Relaxed crystal structures

TmCr6GaGe5 (Pm), relaxed in r2SCAN:
{"group": "Pm", "cell": {"a": 5.24, "b": 8.31, "c": 5.352, "beta": 119.13}, "sites": [["Tm", "1a", 0, 0, 0], ["Cr", "2c", 0.0153, 0.2522, 0.5154], ["Cr", "2c", 0.4754, 0.2527, 0.0014], ["Cr", "2c", 0.5005, 0.2526, 0.4849], ["Ga", "1a", 0.6729, 0, 0.3313], ["Ge", "1a", 0.3421, 0, 0.6682], ["Ge", "1b", 0.3478, 0.5, 0.6697], ["Ge", "1b", 0.6806, 0.5, 0.3319], ["Ge", "2c", 0.9756, 0.3454, 0.0002]]}

MgCo6GaGe5 (P-6m2), relaxed in r2SCAN:
{"group": "P-6m2", "cell": {"a": 5.016, "c": 7.813}, "sites": [["Mg", "1a", 0, 0, 0], ["Co", "6n", 0.5005, 0.4995, 0.2529], ["Ga", "1c", "1/3", "2/3", 0], ["Ge", "1e", "2/3", "1/3", 0], ["Ge", "1d", "1/3", "2/3", 0.5], ["Ge", "1f", "2/3", "1/3", 0.5], ["Ge", "2g", 0, 0, 0.339]]}

HfCr6Ge5As (Pm), relaxed in r2SCAN:
{"group": "Pm", "cell": {"a": 5.212, "b": 8.155, "c": 5.272, "beta": 119.44}, "sites": [["Hf", "1a", 0, 0, 0], ["Cr", "2c", 0.0243, 0.2512, 0.5081], ["Cr", "2c", 0.493, 0.2486, 0.9963], ["Cr", "2c", 0.5126, 0.2557, 0.4854], ["Ge", "1a", 0.3526, 0, 0.6639], ["Ge", "1a", 0.678, 0, 0.3285], ["Ge", "1b", 0.6833, 0.5, 0.3167], ["Ge", "2c", 0.9881, 0.3399, 0.996], ["As", "1b", 0.3569, 0.5, 0.6775]]}

MnGe5Te6Se (R3m), relaxed in r2SCAN:
{"group": "R3m", "cell": {"a": 4.039, "c": 75.404}, "sites": [["Te", "3a", 0, 0, 0], ["Ge", "3a", 0, 0, 0.6863], ["Te", "3a", 0, 0, 0.3843], ["Ge", "3a", 0, 0, 0.0713], ["Te", "3a", 0, 0, 0.7658], ["Mn", "3a", 0, 0, 0.454], ["Se", "3a", 0, 0, 0.1375], ["Ge", "3a", 0, 0, 0.8306], ["Te", "3a", 0, 0, 0.5177], ["Ge", "3a", 0, 0, 0.2153], ["Te", "3a", 0, 0, 0.9019], ["Ge", "3a", 0, 0, 0.6013], ["Te", "3a", 0, 0, 0.2875]]}

CrGe5Te6Se (R3m), relaxed in r2SCAN:
{"group": "R3m", "cell": {"a": 4.023, "c": 76.387}, "sites": [["Te", "3a", 0, 0, 0], ["Ge", "3a", 0, 0, 0.686], ["Te", "3a", 0, 0, 0.3848], ["Ge", "3a", 0, 0, 0.0714], ["Te", "3a", 0, 0, 0.7675], ["Cr", "3a", 0, 0, 0.4538], ["Se", "3a", 0, 0, 0.1368], ["Ge", "3a", 0, 0, 0.8307], ["Te", "3a", 0, 0, 0.5176], ["Ge", "3a", 0, 0, 0.2155], ["Te", "3a", 0, 0, 0.9019], ["Ge", "3a", 0, 0, 0.6015], ["Te", "3a", 0, 0, 0.2875]]}
